Relaxed crystal structures

PdSe2Cl6 (C2/c), relaxed in r2SCAN+rVV10:
{"group": "C2/c", "cell": {"a": 16.46, "b": 8.273, "c": 7.044, "beta": 99.88}, "sites": [["Pd", "4e", 0, 0.1725, 0.25], ["Se", "8f", 0.1063, 0.1763, 0.0534], ["Cl", "8f", 0.0812, 0.1717, 0.5532], ["Cl", "8f", 0.1075, 0.4397, 0.0195], ["Cl", "8f", 0.2234, 0.1458, 0.2432]]}

Pd2SeS3 (P1), relaxed in r2SCAN+rVV10:
{"group": "P1", "cell": {"a": 4.052, "b": 5.503, "c": 5.627, "alpha": 89.8, "beta": 108.37, "gamma": 89.11}, "sites": [["Pd", "1a", 0, 0.003, 0.988], ["Pd", "1a", -0.0004, 0.5097, 0.4953], ["S", "1a", 0.1803, 0.8954, 0.6476], ["Se", "1a", 0.7989, 0.1091, 0.3384], ["S", "1a", 0.8401, 0.4015, 0.8447], ["S", "1a", 0.156, 0.608, 0.1412]]}

Pd3SeS5 (P21), relaxed in r2SCAN+rVV10:
{"group": "P2_1", "cell": {"a": 4.032, "b": 5.482, "c": 16.806, "beta": 108.26}, "sites": [["Pd", "2a", 0.0085, 0.01, 0.2489], ["Pd", "2a", -0.0149, 0.0016, 0.5804], ["Pd", "2a", 0.0062, 0.0052, 0.9182], ["S", "2a", 0.1604, 0.901, 0.131], ["S", "2a", 0.1737, 0.8976, 0.4668], ["S", "2a", 0.1742, 0.8993, 0.8023], ["S", "2a", 0.8327, 0.11, 0.0333], ["S", "2a", 0.8548, 0.1084, 0.3679], ["Se", "2a", 0.7872, 0.1058, 0.6988]]}
